Relaxed structures from a DFT study of the etch step (*N)3Si(NH2) + HF(g) → (*N)3SiF + NH3(g) (HF replacing NH2) on β-Si3N4(10-10) with 4.5 NH2 and 4.5 NH per nm²

They can include metastable forms, forms that only their symmetry keeps from distorting, and reference structures, such as a clean host or a free molecule. Many lattices were held, and may come from another functional. Learned potentials proposed many of the starting structures, and made any amorphous part.

A slab (1 F, 31 H, 54 N and 36 Si atoms), relaxed in r2SCAN+rVV10 with the first 48 atoms held:
122
Lattice="11.5584 0 0 -1.5723 11.451 0 0 0 25" pbc="T T F"
H 10.957 0.417 6
H 8.768 2.325 6
H 6.58 4.234 6
H 4.391 6.142 6
H 2.203 8.051 6
H 0.014 9.96 6
H 4.838 0.961 7.159
H 2.649 2.869 7.159
H 0.461 4.778 7.159
H 9.831 6.686 7.159
H 7.642 8.595 7.159
H 5.454 10.504 7.159
Si 10.872 0.317 7.477
Si 8.683 2.225 7.477
Si 6.495 4.134 7.477
Si 4.306 6.042 7.477
Si 2.118 7.951 7.477
Si -0.071 9.859 7.477
N 5.232 0.477 7.955
N 9.247 0.663 7.975
N 3.044 2.386 7.955
N 7.058 2.571 7.975
N 0.855 4.294 7.955
N 4.87 4.48 7.975
N 10.225 6.203 7.955
N 2.681 6.388 7.975
N 8.037 8.111 7.955
N 0.493 8.297 7.975
N 5.848 10.02 7.955
N 9.863 10.205 7.975
N 0.355 1.511 8.179
N 9.725 3.42 8.179
N 7.536 5.328 8.179
N 5.348 7.237 8.179
N 3.159 9.145 8.179
N 0.971 11.054 8.179
Si 1.998 1.187 8.629
Si -0.191 3.095 8.629
Si 9.18 5.003 8.629
Si 6.991 6.912 8.629
Si 4.803 8.82 8.629
Si 2.614 10.729 8.629
Si 6.138 1.516 8.997
Si 3.95 3.425 8.997
Si 1.761 5.333 8.997
Si -0.427 7.242 8.997
Si 8.943 9.15 8.997
Si 6.754 11.059 8.997
N 7.254 0.602 9.941
N 5.06 2.506 9.947
N 2.875 4.417 9.945
N 0.674 6.318 9.931
N 10.048 8.234 9.945
N 7.873 10.144 9.948
N 2.135 1.276 10.359
N -0.059 3.176 10.359
N 9.303 5.078 10.361
N 7.102 6.975 10.366
N 4.942 8.891 10.356
N 2.752 10.821 10.355
Si 3.256 0.358 11.296
Si 1.068 2.27 11.309
Si 10.424 4.159 11.31
Si 8.211 6.042 11.311
Si 6.014 7.938 11.331
Si 3.848 9.858 11.294
Si 0.838 6.432 11.65
Si 7.354 0.709 11.668
Si 5.174 2.635 11.676
Si 2.999 4.596 11.678
Si 10.135 8.327 11.669
Si 7.971 10.251 11.675
N 8.991 0.373 12.149
N 6.804 2.278 12.149
N 2.466 6.184 12.097
N 0.206 7.988 12.13
N 4.623 4.2 12.163
N 9.604 9.907 12.183
N 4.15 1.404 12.324
N 1.965 3.346 12.308
N -0.223 5.23 12.312
N 9.112 7.115 12.321
N 2.906 8.793 12.26
N 6.933 9.034 12.311
N 0.765 10.742 12.33
N 4.764 10.92 12.318
N 0.164 1.204 12.352
N 9.53 3.102 12.36
N 7.333 4.997 12.373
N 5.15 6.911 12.42
Si 1.318 9.158 12.653
Si 10.086 1.528 12.831
Si 7.898 3.427 12.844
Si -0.861 11.084 12.818
Si 5.707 5.346 12.87
H 5.339 10.36 12.945
H 4.598 0.902 13.085
H 2.379 2.884 13.11
H 0.237 4.717 13.059
H 9.57 6.603 13.069
Si 3.572 7.31 13.105
H 7.319 8.572 13.127
H 4.394 9.291 14.3
F 3.244 6.199 14.353
N 10.062 1.237 14.537
N 3.925 8.425 14.537
N 1.278 8.92 14.493
N 7.873 3.152 14.551
N 5.713 5.081 14.583
N -0.774 10.878 14.556
H 0.894 8.004 14.72
H 2.317 8.898 14.813
H 9.145 1.442 14.929
H 6.974 3.419 14.948
H 0.626 9.625 14.889
H 1.341 0.183 14.969
H 4.814 5.236 15.021
H 9.857 10.95 14.97
H 10.746 1.78 15.055
H 8.597 3.654 15.054
H 6.42 5.611 15.08
H 4.426 7.98 15.298

A slab (1 F, 31 H, 54 N and 36 Si atoms), relaxed in r2SCAN+rVV10 with the first 48 atoms held:
122
Lattice="11.5584 0 0 -1.5723 11.451 0 0 0 25" pbc="T T F"
H 10.957 0.417 6
H 8.768 2.325 6
H 6.58 4.234 6
H 4.391 6.142 6
H 2.203 8.051 6
H 0.014 9.96 6
H 4.838 0.961 7.159
H 2.649 2.869 7.159
H 0.461 4.778 7.159
H 9.831 6.686 7.159
H 7.642 8.595 7.159
H 5.454 10.504 7.159
Si 10.872 0.317 7.477
Si 8.683 2.225 7.477
Si 6.495 4.134 7.477
Si 4.306 6.042 7.477
Si 2.118 7.951 7.477
Si -0.071 9.859 7.477
N 5.232 0.477 7.955
N 9.247 0.663 7.975
N 3.044 2.386 7.955
N 7.058 2.571 7.975
N 0.855 4.294 7.955
N 4.87 4.48 7.975
N 10.225 6.203 7.955
N 2.681 6.388 7.975
N 8.037 8.111 7.955
N 0.493 8.297 7.975
N 5.848 10.02 7.955
N 9.863 10.205 7.975
N 0.355 1.511 8.179
N 9.725 3.42 8.179
N 7.536 5.328 8.179
N 5.348 7.237 8.179
N 3.159 9.145 8.179
N 0.971 11.054 8.179
Si 1.998 1.187 8.629
Si -0.191 3.095 8.629
Si 9.18 5.003 8.629
Si 6.991 6.912 8.629
Si 4.803 8.82 8.629
Si 2.614 10.729 8.629
Si 6.138 1.516 8.997
Si 3.95 3.425 8.997
Si 1.761 5.333 8.997
Si -0.427 7.242 8.997
Si 8.943 9.15 8.997
Si 6.754 11.059 8.997
N 7.251 0.602 9.942
N 5.062 2.502 9.941
N 2.872 4.414 9.946
N 0.69 6.327 9.949
N 10.057 8.235 9.949
N 7.869 10.141 9.947
N 2.112 1.267 10.352
N -0.072 3.177 10.357
N 9.299 5.085 10.36
N 7.115 6.996 10.357
N 4.93 8.907 10.357
N 2.745 10.825 10.357
Si 3.239 0.36 11.304
Si 1.039 2.247 11.307
Si 10.413 4.159 11.309
Si 8.223 6.07 11.31
Si 6.04 7.978 11.307
Si 3.862 9.905 11.302
Si 7.367 0.723 11.67
Si 5.18 2.617 11.666
Si 2.987 4.528 11.673
Si 0.812 6.432 11.678
Si 10.165 8.358 11.678
Si 7.993 10.265 11.675
N 8.997 0.386 12.139
N 6.817 2.3 12.146
N 4.619 4.184 12.14
N 2.449 6.105 12.17
N 0.246 8.008 12.154
N 9.625 9.934 12.166
N 4.139 1.419 12.284
N 1.934 3.325 12.307
N -0.24 5.23 12.31
N 9.129 7.14 12.306
N 2.94 8.847 12.327
N 6.944 9.051 12.307
N 0.757 10.756 12.337
N 4.782 10.941 12.322
N 0.138 1.21 12.36
N 9.515 3.117 12.366
N 7.311 5.036 12.364
N 5.135 6.934 12.357
Si 1.321 9.202 12.737
Si 10.073 1.541 12.838
Si 7.89 3.467 12.845
Si 5.672 5.363 12.817
Si 3.515 7.304 12.864
Si -0.856 11.112 12.881
H 5.298 10.382 12.997
H 0.141 4.762 13.124
H 9.484 6.698 13.146
H 7.306 8.602 13.141
H 2.264 2.888 13.16
H 4.26 1.212 13.276
H 5.652 0.236 14.448
F 1.25 9.09 14.356
N 10.023 1.262 14.537
N 5.495 5.121 14.52
N 7.845 3.288 14.572
N 3.471 7.37 14.58
N -0.776 11.054 14.587
H 4.757 4.517 14.852
N 5.403 1.034 15.03
H 9.118 1.408 14.968
H 8.696 3.608 15.022
H 7.06 3.811 14.96
H 2.725 7.917 14.987
H -0.118 10.418 15.012
H 6.238 1.616 15.07
H 10.744 1.711 15.088
H 3.6 6.513 15.094
H 9.907 11.1 15.087
H 5.711 5.857 15.177
H 5.222 0.683 15.964

A slab (1 F, 31 H, 54 N and 36 Si atoms), relaxed in r2SCAN+rVV10 with the first 48 atoms held:
122
Lattice="11.5584 0 0 -1.5723 11.451 0 0 0 25" pbc="T T F"
H 10.957 0.417 6
H 8.768 2.325 6
H 6.58 4.234 6
H 4.391 6.142 6
H 2.203 8.051 6
H 0.014 9.96 6
H 4.838 0.961 7.159
H 2.649 2.869 7.159
H 0.461 4.778 7.159
H 9.831 6.686 7.159
H 7.642 8.595 7.159
H 5.454 10.504 7.159
Si 10.872 0.317 7.477
Si 8.683 2.225 7.477
Si 6.495 4.134 7.477
Si 4.306 6.042 7.477
Si 2.118 7.951 7.477
Si -0.071 9.859 7.477
N 5.232 0.477 7.955
N 9.247 0.663 7.975
N 3.044 2.386 7.955
N 7.058 2.571 7.975
N 0.855 4.294 7.955
N 4.87 4.48 7.975
N 10.225 6.203 7.955
N 2.681 6.388 7.975
N 8.037 8.111 7.955
N 0.493 8.297 7.975
N 5.848 10.02 7.955
N 9.863 10.205 7.975
N 0.355 1.511 8.179
N 9.725 3.42 8.179
N 7.536 5.328 8.179
N 5.348 7.237 8.179
N 3.159 9.145 8.179
N 0.971 11.054 8.179
Si 1.998 1.187 8.629
Si -0.191 3.095 8.629
Si 9.18 5.003 8.629
Si 6.991 6.912 8.629
Si 4.803 8.82 8.629
Si 2.614 10.729 8.629
Si 6.138 1.516 8.997
Si 3.95 3.425 8.997
Si 1.761 5.333 8.997
Si -0.427 7.242 8.997
Si 8.943 9.15 8.997
Si 6.754 11.059 8.997
N 7.252 0.601 9.944
N 5.064 2.511 9.944
N 2.874 4.413 9.94
N 0.682 6.318 9.939
N 10.053 8.235 9.944
N 7.872 10.146 9.946
N 2.127 1.271 10.359
N -0.063 3.184 10.356
N 9.299 5.082 10.356
N 7.116 6.996 10.36
N 4.928 8.904 10.362
N 2.741 10.809 10.363
Si 3.255 0.365 11.311
Si 1.062 2.273 11.308
Si 10.429 4.174 11.312
Si 8.241 6.078 11.311
Si 6.052 7.988 11.314
Si 3.868 9.899 11.316
Si 7.381 0.74 11.668
Si 5.193 2.651 11.669
Si 3.008 4.553 11.662
Si 0.812 6.453 11.661
Si 10.183 8.366 11.666
Si 7.997 10.28 11.672
N 9.017 0.408 12.138
N 6.829 2.317 12.137
N 4.645 4.232 12.138
N 2.456 6.135 12.107
N 0.271 8.044 12.104
N 9.636 9.946 12.156
N 4.164 1.43 12.304
N 1.977 3.34 12.286
N -0.233 5.259 12.281
N 9.138 7.163 12.303
N 6.954 9.07 12.305
N 4.772 10.975 12.309
N 0.169 1.235 12.374
N 9.538 3.139 12.383
N 7.352 5.046 12.383
N 5.162 6.963 12.395
N 2.981 8.864 12.404
N 0.79 10.775 12.385
Si 10.094 1.563 12.85
Si 3.52 7.268 12.846
Si 1.338 9.192 12.809
Si -0.847 11.115 12.84
Si 7.906 3.468 12.852
Si 5.722 5.381 12.859
H 4.539 0.978 13.129
H 7.312 8.624 13.142
H 5.157 10.516 13.126
H 2.217 2.986 13.202
H 9.449 6.764 13.18
H -0.141 5.076 13.273
N 3.387 6.944 14.528
N 1.148 8.925 14.548
N 10.033 1.286 14.556
N 7.847 3.193 14.559
N 5.68 5.114 14.567
N -0.873 10.896 14.566
H 0.745 7.583 14.803
H 9.113 1.517 14.927
H 6.935 3.429 14.942
H 2.481 6.66 14.886
H 0.351 9.499 14.867
H 9.748 11.045 14.935
H 1.305 0.109 15.041
H 4.78 5.387 14.954
F 0.491 6.577 14.963
H 10.716 1.82 15.084
H 8.55 3.703 15.085
H 6.406 5.606 15.076
H 1.968 9.16 15.096
H 3.898 7.5 15.2

A slab (1 F, 28 H, 53 N and 36 Si atoms), relaxed in r2SCAN+rVV10 with the first 48 atoms held:
118
Lattice="11.5584 0 0 -1.5723 11.451 0 0 0 25" pbc="T T F"
H 10.957 0.417 6
H 8.768 2.325 6
H 6.58 4.234 6
H 4.391 6.142 6
H 2.203 8.051 6
H 0.014 9.96 6
H 4.838 0.961 7.159
H 2.649 2.869 7.159
H 0.461 4.778 7.159
H 9.831 6.686 7.159
H 7.642 8.595 7.159
H 5.454 10.504 7.159
Si 10.872 0.317 7.477
Si 8.683 2.225 7.477
Si 6.495 4.134 7.477
Si 4.306 6.042 7.477
Si 2.118 7.951 7.477
Si -0.071 9.859 7.477
N 5.232 0.477 7.955
N 9.247 0.663 7.975
N 3.044 2.386 7.955
N 7.058 2.571 7.975
N 0.855 4.294 7.955
N 4.87 4.48 7.975
N 10.225 6.203 7.955
N 2.681 6.388 7.975
N 8.037 8.111 7.955
N 0.493 8.297 7.975
N 5.848 10.02 7.955
N 9.863 10.205 7.975
N 0.355 1.511 8.179
N 9.725 3.42 8.179
N 7.536 5.328 8.179
N 5.348 7.237 8.179
N 3.159 9.145 8.179
N 0.971 11.054 8.179
Si 1.998 1.187 8.629
Si -0.191 3.095 8.629
Si 9.18 5.003 8.629
Si 6.991 6.912 8.629
Si 4.803 8.82 8.629
Si 2.614 10.729 8.629
Si 6.138 1.516 8.997
Si 3.95 3.425 8.997
Si 1.761 5.333 8.997
Si -0.427 7.242 8.997
Si 8.943 9.15 8.997
Si 6.754 11.059 8.997
N 7.248 0.598 9.947
N 5.062 2.504 9.943
N 2.873 4.417 9.944
N 0.69 6.327 9.949
N 10.057 8.235 9.948
N 7.868 10.142 9.948
N 2.124 1.277 10.354
N -0.069 3.179 10.357
N 9.299 5.085 10.359
N 7.114 6.995 10.356
N 4.93 8.905 10.355
N 2.741 10.817 10.353
Si 3.238 0.354 11.298
Si 1.041 2.251 11.308
Si 10.413 4.159 11.309
Si 8.224 6.07 11.309
Si 6.043 7.98 11.309
Si 3.863 9.897 11.298
Si 7.371 0.724 11.675
Si 5.181 2.617 11.668
Si 2.985 4.532 11.67
Si 0.812 6.432 11.678
Si 10.163 8.358 11.677
Si 7.99 10.265 11.678
N 8.999 0.389 12.144
N 4.616 4.184 12.134
N 6.813 2.299 12.156
N 2.45 6.107 12.169
N 0.245 8.006 12.151
N 9.625 9.934 12.164
N 4.135 1.414 12.309
N 1.943 3.322 12.308
N -0.235 5.226 12.309
N 9.133 7.137 12.305
N 2.942 8.847 12.328
N 6.945 9.052 12.299
N 0.757 10.75 12.328
N 4.751 10.966 12.303
N 0.14 1.207 12.351
N 9.515 3.118 12.363
N 7.314 5.035 12.367
N 5.136 6.93 12.353
Si 1.32 9.197 12.733
Si 10.078 1.544 12.841
Si 5.675 5.358 12.813
Si 7.892 3.465 12.852
Si 3.519 7.304 12.865
Si -0.854 11.111 12.877
H 4.501 0.953 13.134
H 2.317 2.852 13.126
H 0.143 4.76 13.126
H 9.482 6.699 13.149
H 7.248 8.648 13.177
H 5.059 10.549 13.174
F 1.247 9.088 14.351
N 10.046 1.272 14.54
N 5.496 5.092 14.512
N 7.871 3.259 14.568
N 3.482 7.384 14.578
N -0.771 11.057 14.582
H 4.68 4.594 14.834
H 9.148 1.476 14.969
H 7.021 3.629 14.983
H 8.668 3.68 15.033
H 2.736 7.923 14.993
H -0.134 10.4 15.007
H 10.783 1.721 15.07
H 3.662 6.551 15.116
H 9.911 11.124 15.081
H 5.796 5.788 15.18
